Relaxed surfaces of LiSrAlSb2 (P2/m)

Miller indices refer to the conventional cell with roughly a = 7.7 Å, b = 4.5 Å, c = 8.0 Å, beta = 90.3°. A slab's termination, or an adsorbate's site, needn't be the most stable one. Unless it was free, the lattice is the bulk crystal's, which may come from another functional.

A (11-1) slab (6 Al, 6 Li, 12 Sb and 6 Sr atoms), relaxed in r2SCAN:
30
Lattice="8.9571 0 0 -2.3291 8.9088 0 0 0 24.4735" pbc="T T F"
Li 2.641 5.389 7.807
Sb 0.729 7.32 8.317
Al 3.533 0.958 8.395
Sb 1.679 2.841 8.495
Sr -2.269 8.842 8.721
Sb 6.03 1.491 8.838
Sr 7.753 4.478 8.823
Sb 4.959 6.103 8.959
Al 3.093 7.841 9.724
Li 4.178 3.545 9.792
Li 0.231 7.143 11.145
Al 1.356 2.699 11.238
Sb 0.704 0.179 11.956
Sb -0.53 4.521 12.024
Sr 6.677 1.696 12.237
Sr 5.513 6.151 12.237
Sb 2.598 7.78 12.45
Sb 3.693 3.214 12.518
Al 3.041 0.693 13.236
Li 1.837 5.158 13.328
Al -1.025 4.461 14.749
Li -2.11 8.756 14.682
Sb 6.066 6.199 15.515
Sb 7.324 1.901 15.636
Sr 3.272 7.823 15.65
Sr 4.337 3.46 15.753
Sb 2.718 0.551 15.978
Al 0.864 2.435 16.078
Sb 1.339 4.981 16.157
Li -0.573 6.912 16.666

A (102) slab (6 Al, 6 Li, 12 Sb and 6 Sr atoms), relaxed in r2SCAN:
30
Lattice="4.5191 0 0 0 17.4745 0 0 0 24.5833" pbc="T T F"
Li 0 7.517 7.937
Sb 0 14.914 8.278
Al 2.26 16.365 8.321
Sb 2.26 6.203 8.555
Sr 0 3.751 8.722
Sb 2.26 1.367 8.891
Sb 0 10.043 8.944
Sr 2.26 12.488 8.884
Al 2.26 8.649 9.767
Li 0 0.056 9.866
Al 2.26 5.705 11.208
Li 0 14.477 11.244
Sb 0 4.326 11.968
Sb 2.26 13.079 12.147
Sr 2.26 1.867 12.292
Sr 0 10.604 12.292
Sb 2.26 8.129 12.436
Sb 0 16.882 12.616
Li 0 6.732 13.339
Al 2.26 15.503 13.375
Li 0 3.678 14.717
Al 2.26 12.559 14.816
Sb 0 11.166 15.64
Sb 2.26 2.367 15.693
Sr 2.26 8.721 15.699
Sr 0 17.458 15.861
Sb 2.26 15.005 16.029
Al 2.26 4.843 16.262
Sb 0 6.295 16.305
Li 0 13.692 16.646

A (21-1) slab (8 Al, 8 Li, 16 Sb and 8 Sr atoms), relaxed in r2SCAN:
40
Lattice="9.2082 0 0 4.4833 11.0179 0 0 0 24.8287" pbc="T T F"
Sb 2.192 2.343 7.641
Sb 6.915 2.465 7.705
Li 4.482 3.877 7.992
Sr 9.128 0.002 8.191
Sr 4.6 0.208 8.289
Al 9.207 3.455 8.342
Li 9.009 7.066 8.519
Sb 11.377 8.491 8.645
Sb 6.832 8.781 8.798
Al 4.539 7.541 9.115
Sb 4.437 5.303 10.434
Sb 9.132 5.156 10.472
Al 11.336 6.718 10.769
Li 6.85 6.775 10.835
Sr 2.226 2.754 11.008
Sr 6.824 2.798 11.022
Li 11.329 9.861 11.176
Al 6.761 9.949 11.298
Sb 9.179 0.317 11.557
Sb 4.548 0.458 11.607
Sb 11.314 7.956 13.222
Sb 6.683 8.097 13.272
Al 4.376 9.482 13.531
Li 9.016 9.571 13.653
Sr 9.037 5.616 13.807
Sr 4.428 5.66 13.821
Li 9.011 1.639 13.994
Al 4.526 1.696 14.06
Sb 2.217 3.111 14.395
Sb 6.73 3.258 14.357
Al 2.114 0.873 15.714
Sb 13.513 10.65 16.03
Sb 8.968 10.94 16.184
Li 6.853 1.348 16.309
Al 6.654 4.959 16.487
Sr 11.262 8.206 16.54
Sr 6.734 8.412 16.638
Li 2.172 4.537 16.836
Sb 8.947 5.949 17.124
Sb 4.461 6.071 17.188

A (101) slab (12 Al, 12 Li, 24 Sb and 12 Sr atoms), relaxed in r2SCAN:
60
Lattice="9.0381 0 0 0 11.1829 0 0 0 32.0447" pbc="T T F"
Sr 0 0.453 7.881
Li 4.519 3.892 8.12
Sb 2.326 2.456 8.338
Sb 6.712 2.456 8.338
Li 0 3.884 8.28
Sb 4.519 5.938 9.9
Sb 0 6.006 9.92
Al 2.239 4.372 10.251
Al 6.799 4.372 10.251
Al 2.334 1.094 10.644
Al 6.704 1.094 10.644
Sr 2.304 8.256 10.679
Sr 6.734 8.256 10.679
Sb 0 10.67 10.891
Sb 4.519 10.663 10.87
Sb 2.258 2.988 12.598
Sb 6.78 2.988 12.598
Li 0 1.435 12.943
Li 4.519 1.392 12.946
Sr 4.519 5.346 13.229
Sr 0 5.362 13.229
Li 0 9.333 13.492
Li 4.519 9.379 13.475
Sb 2.267 7.764 13.929
Sb 6.771 7.764 13.929
Sb 0 0.094 15.479
Sb 4.519 0.104 15.5
Al 2.264 9.732 15.779
Al 6.774 9.732 15.779
Sr 2.26 2.49 16.022
Sr 6.779 2.49 16.022
Al 2.255 6.43 16.265
Al 6.783 6.43 16.265
Sb 0 4.875 16.545
Sb 4.519 4.886 16.565
Sb 2.252 8.398 18.116
Sb 6.786 8.398 18.116
Li 0 6.783 18.57
Li 4.519 6.829 18.553
Sr 0 10.816 18.816
Sr 4.519 10.801 18.816
Li 4.519 3.544 19.101
Li 0 3.588 19.099
Sb 2.261 1.992 19.447
Sb 6.777 1.992 19.447
Sb 0 5.499 21.175
Sb 4.519 5.492 21.154
Al 2.185 3.886 21.401
Al 6.853 3.886 21.401
Sr 2.215 7.906 21.366
Sr 6.823 7.906 21.366
Al 2.28 0.607 21.794
Al 6.758 0.607 21.794
Sb 0 10.225 22.145
Sb 4.519 10.156 22.124
Sb 2.193 2.524 23.707
Sb 6.845 2.524 23.707
Li 4.519 1.095 23.764
Li 0 1.088 23.924
Sr 4.519 4.527 24.164
